Relaxed structures: Cmcm La3TaO7(110) on F-43m GaAs(111)B

2 cells of La3TaO7(110) on 8 of GaAs(111)B, with [001] along [10-1]; the film is strained by +3.1% and +2.7% in the plane and −2.3% along its normal. The learned potential PET-MAD placed the film on the substrate, for up to three pairs of terminations. DFT then relaxed up to 6 Å on each side of the interface, with the rest of the substrate held and the rest of the film rigid, and the same atoms of each slab alone.

The strained slab of Cmcm La3TaO7(110) alone (36 La, 84 O and 12 Ta atoms), relaxed in r2SCAN+rVV10:
132
Lattice="7.9899 0 0 0 13.8389 0 0 0 33.6" pbc="T T F"
O 7.391 6.136 6.494
O 7.39 13.055 6.495
La 6.719 1.108 7.443
La 6.719 8.028 7.443
La 0.589 5.077 7.89
La 0.589 11.996 7.89
O 7.348 3.229 8.185
O 7.349 10.148 8.185
O 0.414 0.322 8.843
O 0.414 7.241 8.843
O 5.212 0.757 9.042
O 5.213 7.677 9.043
O 0.616 4.989 10.357
O 0.616 11.908 10.357
La 6.733 3.047 10.542
O 2.819 6.596 10.475
La 6.733 9.967 10.541
O 2.818 13.515 10.476
O 5.076 5.036 10.598
O 5.076 11.955 10.598
Ta 4.699 0.025 10.773
Ta 0.791 0.084 10.792
La 2.865 3.777 10.826
Ta 4.7 6.944 10.772
Ta 0.791 7.003 10.791
La 2.865 10.697 10.826
O 1.075 2.022 11.07
O 1.075 8.941 11.07
O 6.857 0.28 11.172
O 4.544 2.101 11.247
O 6.857 7.199 11.172
O 4.544 9.02 11.248
O 1.046 6.691 12.704
O 4.599 6.8 12.737
O 1.046 13.611 12.704
O 4.599 13.72 12.737
O 6.857 3.399 12.799
O 6.857 10.319 12.799
O 2.776 3.691 12.994
O 2.776 10.611 12.994
La 6.796 5.761 13.323
La 6.796 12.68 13.323
La 0.807 2.291 13.752
La 4.804 2.298 13.757
La 0.807 9.21 13.752
La 4.804 9.217 13.757
La 2.805 5.744 14.185
La 2.805 12.663 14.185
O 6.803 0.954 14.38
O 6.803 7.873 14.38
O 2.815 1.151 14.665
O 2.815 8.071 14.665
O 0.567 4.796 14.868
O 5.025 4.805 14.867
O 0.567 11.716 14.868
O 5.025 11.724 14.867
O 0.596 2.488 16.439
O 5.042 2.495 16.434
O 0.596 9.408 16.439
O 5.042 9.414 16.434
O 2.805 4.23 16.456
O 2.805 11.149 16.456
La 6.801 0.562 16.664
La 6.801 7.482 16.664
Ta 0.808 4.455 16.803
Ta 4.803 4.457 16.804
Ta 0.808 11.375 16.803
Ta 4.803 11.376 16.804
La 2.809 1.428 16.943
La 2.809 8.347 16.943
O 6.798 4.697 17.146
O 6.798 11.617 17.146
O 1.024 6.422 17.162
O 4.564 6.417 17.167
O 1.024 13.342 17.162
O 4.564 13.336 17.167
O 1.042 4.116 18.739
O 4.577 4.097 18.736
O 1.042 11.036 18.739
O 4.577 11.017 18.736
O 6.797 0.84 18.944
O 6.797 7.76 18.944
O 2.804 1.037 19.227
O 2.804 7.956 19.227
La 6.796 3.164 19.425
La 6.796 10.084 19.425
La 0.807 6.614 19.854
La 4.804 6.621 19.859
La 0.807 13.533 19.854
La 4.804 13.541 19.859
La 2.805 3.147 20.287
La 2.805 10.067 20.287
O 6.803 5.277 20.482
O 6.803 12.197 20.482
O 2.873 5.512 20.819
O 2.873 12.432 20.819
O 0.611 2.11 20.866
O 5.049 2.237 20.903
O 0.611 9.029 20.866
O 5.049 9.156 20.903
O 2.872 1.719 22.423
O 0.541 6.802 22.36
O 2.872 8.639 22.423
O 0.541 13.721 22.36
O 5.099 6.89 22.511
O 5.099 13.81 22.511
La 6.856 5.116 22.703
La 6.856 12.035 22.703
Ta 4.786 1.915 22.818
Ta 0.706 1.978 22.828
Ta 4.786 8.834 22.818
Ta 0.706 8.897 22.828
O 1.092 3.88 22.98
O 1.092 10.799 22.98
O 6.824 2.364 23.105
La 2.736 5.848 23.069
O 6.824 9.283 23.105
La 2.736 12.767 23.069
O 4.626 3.937 23.23
O 4.626 10.856 23.23
O 1.219 1.258 24.556
O 1.219 8.178 24.556
O 4.431 1.674 24.745
O 4.431 8.593 24.745
O 3.368 5.694 25.419
O 3.368 12.613 25.419
La 4.599 3.859 25.735
La 4.599 10.778 25.735
La 2.726 0.91 26.135
La 2.726 7.829 26.135
O 3.391 2.78 27.071
O 3.391 9.699 27.071
